Relaxed structures: I41/amd Sn(100) on Fm-3m Yb(111)

2 cells of Sn(100) on 3 of Yb(111), with [01-1] along [1-21]; the film is strained by +2.9% and −2.8% in the plane and +0.5% along its normal. The learned potential PET-MAD placed the film on the substrate, for up to three pairs of terminations. DFT then relaxed up to 6 Å on each side of the interface, with the rest of the substrate held and the rest of the film rigid, and the same atoms of each slab alone.

The interface (Sn16Yb12), relaxed in r2SCAN+rVV10:
28
Lattice="0 6.5518 0 -5.674 -3.2759 0 0 0 34.56" pbc="T T F"
Yb -3.784 0.013 6.743
Yb -0.001 0.013 6.743
Yb -1.893 3.289 6.743
Yb -3.781 -2.18 9.903
Yb -5.672 1.096 9.903
Yb -1.889 1.096 9.903
Yb -5.641 -1.09 12.945
Yb -1.861 5.451 12.902
Yb -3.755 2.184 12.954
Yb -3.583 -0.025 15.977
Yb -0.118 0.022 15.975
Yb -1.849 3.282 15.99
Sn -5.146 -0.084 18.588
Sn -1.923 1.446 18.568
Sn -4.213 3.343 18.58
Sn -1.759 5.1 18.572
Sn -4.571 0.148 21.465
Sn -1.5 1.73 21.471
Sn -4.781 3.124 21.461
Sn -2.182 4.812 21.474
Sn -4.866 -0.115 24.438
Sn -2.029 1.523 24.438
Sn -4.488 3.38 24.44
Sn -1.651 5.018 24.44
Sn -4.565 0.062 27.391
Sn -1.728 1.7 27.391
Sn -4.786 3.208 27.392
Sn -1.949 4.846 27.392

The strained slab of I41/amd Sn(100) alone (Sn16), relaxed in r2SCAN+rVV10:
16
Lattice="0 6.5518 0 -5.674 -3.2759 0 0 0 22.4" pbc="T T F"
Sn -4.563 0.044 6.753
Sn -1.736 1.683 6.755
Sn -4.743 3.246 6.753
Sn -1.897 4.877 6.753
Sn -4.619 0.052 9.712
Sn -1.77 1.693 9.713
Sn -4.691 3.228 9.712
Sn -1.862 4.876 9.712
Sn -4.845 -0.109 12.678
Sn -2.008 1.529 12.678
Sn -4.467 3.386 12.68
Sn -1.63 5.024 12.68
Sn -4.544 0.068 15.631
Sn -1.707 1.706 15.631
Sn -4.765 3.214 15.633
Sn -1.928 4.852 15.633
